V4InSnC2 (P-6m2)

V4InSnC2 was modelled from V4GaGeC2 (P-6m2; itself a constructed crystal) by replacing Ge by Sn, then replacing Ga by In.

Structure relaxed by r2SCAN in our DFT code. Relaxed separately: the hybrid HSE06 (our DFT code), PBEsol (our DFT code) and the machine-learned potential PET-MAD-S 1.6.

Computing times, on virtual CPUs of a shared AMD EPYC server
Method | k-points | One run
r2SCAN (our DFT code) | 14×14×3 | 53 s on 1 CPU
PBEsol (our DFT code) | 14×14×3 | 26 s on 1 CPU
OFR2 (VASP) | 14×14×3 | not given
r2SCAN+SOC (our DFT code) | 14×14×3 | 2 min on 1 CPU
HSE06 (our DFT code) | 11×11×3 | 1.7 min on 6 CPUs
PET-MAD-S 1.6 | n/a | under 1 s on 1 CPU
One run is the wall time to compute the 8-atom cell from scratch, at fixed geometry with those k-points, plus any analysis of its bands, orbitals and charges, which differs between methods.

The formation energy's elemental references include diamond-cubic C. HSE06 tends to make a metal's bands too wide and its moments too large, so a GGA is often nearer to measurement. The density of states is a broadened average over interpolated bands, and can be 20% or more from the value at the Fermi level itself.

Property | r2SCAN | HSE06 | PBEsol | PET-MAD-S 1.6
Formation energy (eV/atom) | −0.431 | −0.437 | −0.431 | −0.443
Volume per atom (Å³) | 13.29 | 13.03 | 13.02 | 13.38
Bulk modulus (GPa) | n/a | n/a | 170 | 141
Density of states at E_F (states/eV per atom) | 0.73 | 0.49 | 0.71 | n/a
Shear modulus (GPa) | n/a | n/a | 102 | 83
Debye temperature from elasticity (K) | n/a | n/a | 523 | 473
Highest phonon at Γ (cm⁻¹) | 662 | n/a | 690 | 643

It has no band gap in r2SCAN, and the states at the Fermi level are mainly V d. It has none in HSE06 either.

At 0 K, r2SCAN finds no imaginary vibration at the zone centre.

The crystal is hexagonal (P-6m2). Its primitive cell in extended XYZ format, in Å:
8
Lattice="3.0483 0 0 -1.5241 2.6399 0 0 0 13.2116" pbc="T T T"
C 1.524 0.88 3.334
C 1.524 0.88 9.877
V 0 0 4.378
V 0 0 8.834
V 0 1.76 2.316
V 0 1.76 10.895
In 0 0 0
Sn 0 1.76 6.606